Relaxed crystal structures

BeAlGeN3 (Cmc21), relaxed in r2SCAN:
{"group": "Cmc2_1", "cell": {"a": 3.032, "b": 15.622, "c": 4.891}, "sites": [["Ge", "4a", 0, 0.4452, 0], ["Be", "4a", 0, 0.1141, -0.0057], ["Al", "4a", 0, 0.7726, 0.0009], ["N", "4a", 0, 0.4417, 0.3821], ["N", "4a", 0, 0.1109, 0.364], ["N", "4a", 0, 0.7828, 0.3803]]}

MgGa3GeN5 (Cmc21), relaxed in r2SCAN:
{"group": "Cmc2_1", "cell": {"a": 3.17, "b": 27.961, "c": 5.201}, "sites": [["Ge", "4a", 0, 0.4675, 0], ["Mg", "4a", 0, 0.0679, -0.0105], ["Ga", "4a", 0, 0.8642, 0.0045], ["Ga", "4a", 0, 0.6684, -0.0057], ["Ga", "4a", 0, 0.267, -0.0035], ["N", "4a", 0, 0.4724, 0.356], ["N", "4a", 0, 0.0661, 0.3975], ["N", "4a", 0, 0.8634, 0.3726], ["N", "4a", 0, 0.6666, 0.3713], ["N", "4a", 0, 0.2654, 0.372]]}

MgAl3GeN5 (Cmc21), relaxed in HSEsol:
{"group": "Cmc2_1", "cell": {"a": 3.107, "b": 27.398, "c": 5.037}, "sites": [["Ge", "4a", 0, 0.4663, 0], ["Mg", "4a", 0, 0.07, -0.0127], ["Al", "4a", 0, 0.8625, 0], ["Al", "4a", 0, 0.6699, -0.0099], ["Al", "4a", 0, 0.2668, -0.0081], ["N", "4a", 0, 0.4724, 0.3617], ["N", "4a", 0, 0.0686, 0.4036], ["N", "4a", 0, 0.8604, 0.3686], ["N", "4a", 0, 0.6674, 0.3694], ["N", "4a", 0, 0.2647, 0.3703]]}

Be2GaGe2N5 (Cmc21), relaxed in HSEsol:
{"group": "Cmc2_1", "cell": {"a": 3.003, "b": 25.84, "c": 4.865}, "sites": [["Be", "4a", 0, 0.4683, 0], ["Ge", "4a", 0, 0.0636, 0.0011], ["Ge", "4a", 0, 0.8693, 0.0045], ["Be", "4a", 0, 0.6652, 0], ["Ga", "4a", 0, 0.2643, 0.0077], ["N", "4a", 0, 0.4695, 0.3666], ["N", "4a", 0, 0.0627, 0.3848], ["N", "4a", 0, 0.8679, 0.3852], ["N", "4a", 0, 0.6635, 0.3652], ["N", "4a", 0, 0.273, 0.3921]]}

Be2AlGeSiN5 (Cc), relaxed in HSEsol:
{"group": "Cc", "cell": {"a": 14.768, "b": 5.078, "c": 4.762, "beta": 90.1}, "sites": [["Al", "4a", 0, 0.3259, 0], ["Ge", "4a", 0.1988, 0.324, 0.0048], ["Si", "4a", 0.3963, 0.3289, -0.0017], ["Be", "4a", 0.6002, 0.3428, 0.0096], ["Be", "4a", 0.7972, 0.3351, 0.0037], ["N", "4a", 0.995, 0.3209, 0.394], ["N", "4a", 0.1991, 0.3247, 0.3938], ["N", "4a", 0.3938, 0.3478, 0.3683], ["N", "4a", 0.6003, 0.3453, 0.3712], ["N", "4a", 0.8031, 0.3414, 0.3757]]}

Be2GaGeSiN5 (Cmc21), relaxed in r2SCAN:
{"group": "Cmc2_1", "cell": {"a": 2.974, "b": 25.802, "c": 4.836}, "sites": [["Be", "4a", 0, 0.4672, 0], ["Ge", "4a", 0, 0.0644, -0.0015], ["Si", "4a", 0, 0.8699, 0.0005], ["Be", "4a", 0, 0.6648, -0.0064], ["Ga", "4a", 0, 0.2662, 0.0075], ["N", "4a", 0, 0.4704, 0.3666], ["N", "4a", 0, 0.0658, 0.3866], ["N", "4a", 0, 0.8679, 0.3639], ["N", "4a", 0, 0.6598, 0.3724], ["N", "4a", 0, 0.2728, 0.3963]]}

BeAlGeN3 (P-421m), relaxed in HSEsol:
{"group": "P-42_1m", "cell": {"a": 4.241, "c": 12.623}, "sites": [["Be", "2c", 0, 0.5, 0.162], ["Be", "2c", 0, 0.5, 0.4999], ["Al", "2a", 0, 0, 0], ["Al", "2c", 0, 0.5, 0.837], ["Ge", "4d", 0, 0, 0.3394], ["N", "4e", 0.2388, 0.7388, 0.0886], ["N", "4e", 0.2507, 0.7507, 0.4253], ["N", "4e", 0.2553, 0.7553, 0.746]]}

Be2GaGe2N5 (Cmc21), relaxed in r2SCAN:
{"group": "Cmc2_1", "cell": {"a": 3.022, "b": 26.035, "c": 4.905}, "sites": [["Be", "4a", 0, 0.4684, -0.0002], ["Ge", "4a", 0, 0.0638, 0.0012], ["Ge", "4a", 0, 0.8694, 0.0047], ["Be", "4a", 0, 0.6653, 0], ["Ga", "4a", 0, 0.2643, 0.0088], ["N", "4a", 0, 0.4696, 0.3665], ["N", "4a", 0, 0.0627, 0.3849], ["N", "4a", 0, 0.8678, 0.3851], ["N", "4a", 0, 0.6636, 0.3646], ["N", "4a", 0, 0.273, 0.3925]]}

Be2GaGe2N5 (P21), relaxed in r2SCAN:
{"group": "P2_1", "cell": {"a": 6.003, "b": 4.907, "c": 13.148, "beta": 96.26}, "sites": [["Ga", "2a", 0.0177, 0.001, 0.0687], ["Ga", "2a", 0.5163, 0, 0.0688], ["Be", "2a", 0.2844, 0.5035, 0.1398], ["Ge", "2a", 0.7812, 0.5018, 0.1423], ["Ge", "2a", 0.3189, -0.0023, 0.2712], ["Be", "2a", 0.816, -0.0038, 0.2729], ["Ge", "2a", 0.0782, 0.4973, 0.3378], ["Be", "2a", 0.5848, 0.4962, 0.3362], ["Be", "2a", 0.1146, -0.0047, 0.4681], ["Ge", "2a", 0.6216, -0.0025, 0.4664], ["N", "2a", 0.0239, 0.3934, 0.0743], ["N", "2a", 0.5091, 0.392, 0.0738], ["N", "2a", 0.2843, 0.8569, 0.1407], ["N", "2a", 0.7855, 0.8784, 0.1459], ["N", "2a", 0.3214, 0.3807, 0.2696], ["N", "2a", 0.8084, 0.3621, 0.2741], ["N", "2a", 0.0771, 0.8806, 0.3391], ["N", "2a", 0.5905, 0.8629, 0.3341], ["N", "2a", 0.1085, 0.3621, 0.4702], ["N", "2a", 0.622, 0.3811, 0.4658]]}

Be2GaGe2N5 (C2221), relaxed in r2SCAN:
{"group": "C222_1", "cell": {"a": 4.25, "b": 21.406, "c": 4.233}, "sites": [["Be", "4b", 0, 0.0486, 0.25], ["Be", "4b", 0, 0.6459, 0.25], ["Ga", "4b", 0, 0.2499, 0.25], ["Ge", "4b", 0, 0.4514, 0.25], ["Ge", "4b", 0, 0.8541, 0.25], ["N", "4a", 0.2339, 0, 0], ["N", "8c", 0.2413, 0.3059, 0.5083], ["N", "8c", 0.2499, 0.4027, 0.9839]]}
